Relaxed surfaces of Au2Al (Pnma)

Miller indices refer to the conventional cell with roughly a = 6.8 Å, b = 3.2 Å, c = 8.9 Å. A slab's termination, or an adsorbate's site, needn't be the most stable one. Unless it was free, the lattice is the bulk crystal's, which may come from another functional.

A (210) slab with H added as an adsorbate (16 Al, 32 Au and 1 H atoms), relaxed in r2SCAN with the first 24 atoms held:
49
Lattice="8.959 0 0 0 9.3999 0 0 0 21.6368" pbc="T T F"
Au 3.407 0.26 5.86
Au 8.236 2.68 5.928
Au 1.073 4.96 5.86
Au 5.202 7.38 5.928
Al 1.889 2.444 6.02
Al 2.591 7.144 6.02
Au 0.595 0.049 6.079
Al 6.899 0.07 6.081
Au 5.49 2.255 6.108
Au 3.885 4.749 6.079
Al 6.539 4.77 6.081
Au 7.949 6.955 6.108
Au 3.436 2.627 8.126
Au 1.044 7.327 8.126
Al 2.475 0.124 8.32
Au 5.161 0.199 8.309
Al 2.004 4.824 8.32
Au 8.277 4.899 8.309
Al 6.979 2.395 8.37
Al 6.459 7.095 8.37
Au 0.697 2.298 8.619
Au 5.518 4.604 8.577
Au 3.782 6.998 8.619
Au 7.92 9.304 8.577
Au 5.156 2.414 10.505
Au 3.435 4.79 10.542
Au 8.265 7.092 10.505
Au 1.025 0.103 10.56
Al 1.983 7.012 10.772
Au 3.778 9.226 10.813
Al 6.483 9.3 10.814
Al 2.419 2.328 10.874
Au 0.678 4.48 10.864
Al 6.972 4.601 10.898
Au 5.509 6.804 10.95
Au 7.928 2.097 10.99
Al 2.436 4.655 13.043
Au 5.086 4.691 13.025
Au 3.452 7.165 13.05
Au 8.366 9.326 13.015
Al 2.058 9.355 13.05
Al 6.346 2.23 13.073
Al 7.033 6.883 13.093
Au 3.772 2.044 13.19
Au 0.695 6.701 13.188
Au 1.04 2.458 13.302
Au 5.558 9.103 13.27
Au 7.841 4.381 13.477
H 8.799 3.185 14.435

A (210) slab with H added as an adsorbate (16 Al, 32 Au and 1 H atoms), relaxed in r2SCAN with the first 24 atoms held:
49
Lattice="8.959 0 0 0 9.3999 0 0 0 21.6368" pbc="T T F"
Au 3.407 0.26 5.86
Au 8.236 2.68 5.928
Au 1.073 4.96 5.86
Au 5.202 7.38 5.928
Al 1.889 2.444 6.02
Al 2.591 7.144 6.02
Au 0.595 0.049 6.079
Al 6.899 0.07 6.081
Au 5.49 2.255 6.108
Au 3.885 4.749 6.079
Al 6.539 4.77 6.081
Au 7.949 6.955 6.108
Au 3.436 2.627 8.126
Au 1.044 7.327 8.126
Al 2.475 0.124 8.32
Au 5.161 0.199 8.309
Al 2.004 4.824 8.32
Au 8.277 4.899 8.309
Al 6.979 2.395 8.37
Al 6.459 7.095 8.37
Au 0.697 2.298 8.619
Au 5.518 4.604 8.577
Au 3.782 6.998 8.619
Au 7.92 9.304 8.577
Au 1.062 0.109 10.534
Au 5.161 2.395 10.5
Au 3.428 4.802 10.547
Au 8.243 7.125 10.525
Al 1.946 7.005 10.75
Al 2.502 2.302 10.787
Au 0.677 4.511 10.813
Al 6.954 4.579 10.825
Au 3.825 9.169 10.862
Al 6.466 9.279 10.92
Au 7.907 2.081 10.96
Au 5.521 6.761 11.038
Au 0.966 2.411 13.036
Au 5.017 4.542 12.993
Al 2.334 4.6 13.047
Au 3.379 7.07 12.962
Au 8.354 9.33 12.982
Al 6.367 2.212 13.09
Al 2.039 9.291 13.058
Au 3.709 1.96 13.226
Al 7.006 6.898 13.214
Au 7.849 4.4 13.311
Au 0.632 6.718 13.277
Au 5.533 9.201 13.5
H 5.747 7.577 14.283

A (210) slab with H added as an adsorbate (16 Al, 32 Au and 1 H atoms), relaxed in r2SCAN with the first 24 atoms held:
49
Lattice="8.959 0 0 0 9.3999 0 0 0 21.6368" pbc="T T F"
Au 3.407 0.26 5.86
Au 8.236 2.68 5.928
Au 1.073 4.96 5.86
Au 5.202 7.38 5.928
Al 1.889 2.444 6.02
Al 2.591 7.144 6.02
Au 0.595 0.049 6.079
Al 6.899 0.07 6.081
Au 5.49 2.255 6.108
Au 3.885 4.749 6.079
Al 6.539 4.77 6.081
Au 7.949 6.955 6.108
Au 3.436 2.627 8.126
Au 1.044 7.327 8.126
Al 2.475 0.124 8.32
Au 5.161 0.199 8.309
Al 2.004 4.824 8.32
Au 8.277 4.899 8.309
Al 6.979 2.395 8.37
Al 6.459 7.095 8.37
Au 0.697 2.298 8.619
Au 5.518 4.604 8.577
Au 3.782 6.998 8.619
Au 7.92 9.304 8.577
Au 1.039 0.116 10.549
Au 8.263 7.119 10.532
Au 5.163 2.428 10.601
Au 3.441 4.828 10.564
Al 2.507 2.324 10.776
Au 0.696 4.499 10.817
Al 6.982 4.61 10.812
Al 1.973 7.023 10.782
Al 6.459 9.289 10.833
Au 3.797 9.225 10.851
Au 7.913 2.075 10.965
Au 5.516 6.786 10.954
Au 0.97 2.434 13.043
Au 5.094 4.714 13.041
Al 2.036 9.324 13.047
Au 8.353 9.355 13.042
Al 6.428 2.32 13.08
Al 2.384 4.643 13.062
Al 7.048 6.906 13.113
Au 3.454 7.148 13.056
Au 0.705 6.734 13.245
Au 3.694 2.124 13.282
Au 7.91 4.441 13.33
Au 5.593 9.007 13.362
H 5.075 1.327 14.114

A (210) slab with H added as an adsorbate (16 Al, 32 Au and 1 H atoms), relaxed in r2SCAN with the first 24 atoms held:
49
Lattice="8.959 0 0 0 9.3999 0 0 0 21.6368" pbc="T T F"
Au 3.407 0.26 5.86
Au 8.236 2.68 5.928
Au 1.073 4.96 5.86
Au 5.202 7.38 5.928
Al 1.889 2.444 6.02
Al 2.591 7.144 6.02
Au 0.595 0.049 6.079
Al 6.899 0.07 6.081
Au 5.49 2.255 6.108
Au 3.885 4.749 6.079
Al 6.539 4.77 6.081
Au 7.949 6.955 6.108
Au 3.436 2.627 8.126
Au 1.044 7.327 8.126
Al 2.475 0.124 8.32
Au 5.161 0.199 8.309
Al 2.004 4.824 8.32
Au 8.277 4.899 8.309
Al 6.979 2.395 8.37
Al 6.459 7.095 8.37
Au 0.697 2.298 8.619
Au 5.518 4.604 8.577
Au 3.782 6.998 8.619
Au 7.92 9.304 8.577
Au 8.195 7.086 10.433
Au 5.119 2.389 10.518
Au 3.466 4.865 10.542
Au 1.001 0.109 10.571
Al 2.456 2.331 10.768
Au 0.688 4.518 10.802
Al 6.915 4.642 10.827
Al 1.912 7.012 10.752
Au 3.766 9.151 10.772
Al 6.482 9.25 10.81
Au 7.869 2.111 10.952
Au 5.711 6.814 11.608
Au 0.884 2.448 13.015
Au 4.94 4.499 13.046
Al 2.276 4.64 13.026
Au 3.346 7.126 12.988
Al 6.38 2.279 13.111
Al 1.963 9.316 13.056
Au 8.277 9.362 13.093
Au 3.612 1.997 13.196
Au 5.455 9.273 13.204
Au 7.809 4.506 13.283
Au 0.623 6.757 13.282
Al 7.094 7.067 13.869
H 6.336 7.042 15.266

A (210) slab with Cl added as an adsorbate (16 Al, 32 Au and 1 Cl atoms), relaxed in r2SCAN with the first 24 atoms held:
49
Lattice="8.959 0 0 0 9.3999 0 0 0 21.6368" pbc="T T F"
Au 3.407 0.26 5.86
Au 8.236 2.68 5.928
Au 1.073 4.96 5.86
Au 5.202 7.38 5.928
Al 1.889 2.444 6.02
Al 2.591 7.144 6.02
Au 0.595 0.049 6.079
Al 6.899 0.07 6.081
Au 5.49 2.255 6.108
Au 3.885 4.749 6.079
Al 6.539 4.77 6.081
Au 7.949 6.955 6.108
Au 3.436 2.627 8.126
Au 1.044 7.327 8.126
Al 2.475 0.124 8.32
Au 5.161 0.199 8.309
Al 2.004 4.824 8.32
Au 8.277 4.899 8.309
Al 6.979 2.395 8.37
Al 6.459 7.095 8.37
Au 0.697 2.298 8.619
Au 5.518 4.604 8.577
Au 3.782 6.998 8.619
Au 7.92 9.304 8.577
Au 8.195 7.09 10.422
Au 5.124 2.389 10.513
Au 3.473 4.864 10.546
Au 0.998 0.102 10.576
Al 2.456 2.332 10.77
Au 0.69 4.531 10.803
Al 6.92 4.639 10.816
Al 1.924 7.015 10.752
Au 3.766 9.153 10.775
Al 6.48 9.247 10.809
Au 7.873 2.11 10.946
Au 5.742 6.802 11.659
Au 0.893 2.463 13.015
Al 2.283 4.646 13.027
Au 3.36 7.125 12.993
Al 6.389 2.278 13.108
Au 4.935 4.487 13.061
Al 1.968 9.312 13.061
Au 8.29 9.379 13.111
Au 3.619 1.98 13.187
Au 5.472 9.268 13.204
Au 7.808 4.511 13.275
Au 0.639 6.76 13.275
Al 7.133 7.081 13.864
Cl 6.198 7.053 15.78

A (210) slab (16 Al and 32 Au atoms), relaxed in r2SCAN with the first 24 atoms held:
48
Lattice="8.959 0 0 0 9.3999 0 0 0 21.6368" pbc="T T F"
Au 3.407 0.26 5.86
Au 8.236 2.68 5.928
Au 1.073 4.96 5.86
Au 5.202 7.38 5.928
Al 1.889 2.444 6.02
Al 2.591 7.144 6.02
Au 0.595 0.049 6.079
Al 6.899 0.07 6.081
Au 5.49 2.255 6.108
Au 3.885 4.749 6.079
Al 6.539 4.77 6.081
Au 7.949 6.955 6.108
Au 3.436 2.627 8.126
Au 1.044 7.327 8.126
Al 2.475 0.124 8.32
Au 5.161 0.199 8.309
Al 2.004 4.824 8.32
Au 8.277 4.899 8.309
Al 6.979 2.395 8.37
Al 6.459 7.095 8.37
Au 0.697 2.298 8.619
Au 5.518 4.604 8.577
Au 3.782 6.998 8.619
Au 7.92 9.304 8.577
Au 5.174 2.41 10.519
Au 8.262 7.119 10.52
Au 1.028 0.117 10.567
Au 3.454 4.818 10.564
Al 2.498 2.327 10.779
Au 0.699 4.523 10.805
Al 6.958 4.619 10.827
Al 1.979 7.027 10.782
Au 3.779 9.211 10.805
Al 6.482 9.313 10.824
Au 7.921 2.12 10.983
Au 5.522 6.811 11.012
Au 8.364 0.008 13.077
Al 6.4 2.271 13.116
Au 1.016 2.469 13.051
Al 2.396 4.664 13.057
Au 5.07 4.66 13.072
Al 7.062 6.989 13.13
Au 3.478 7.158 13.055
Al 2.082 9.354 13.061
Au 3.769 2.042 13.21
Au 0.721 6.779 13.218
Au 7.897 4.479 13.291
Au 5.545 9.16 13.292
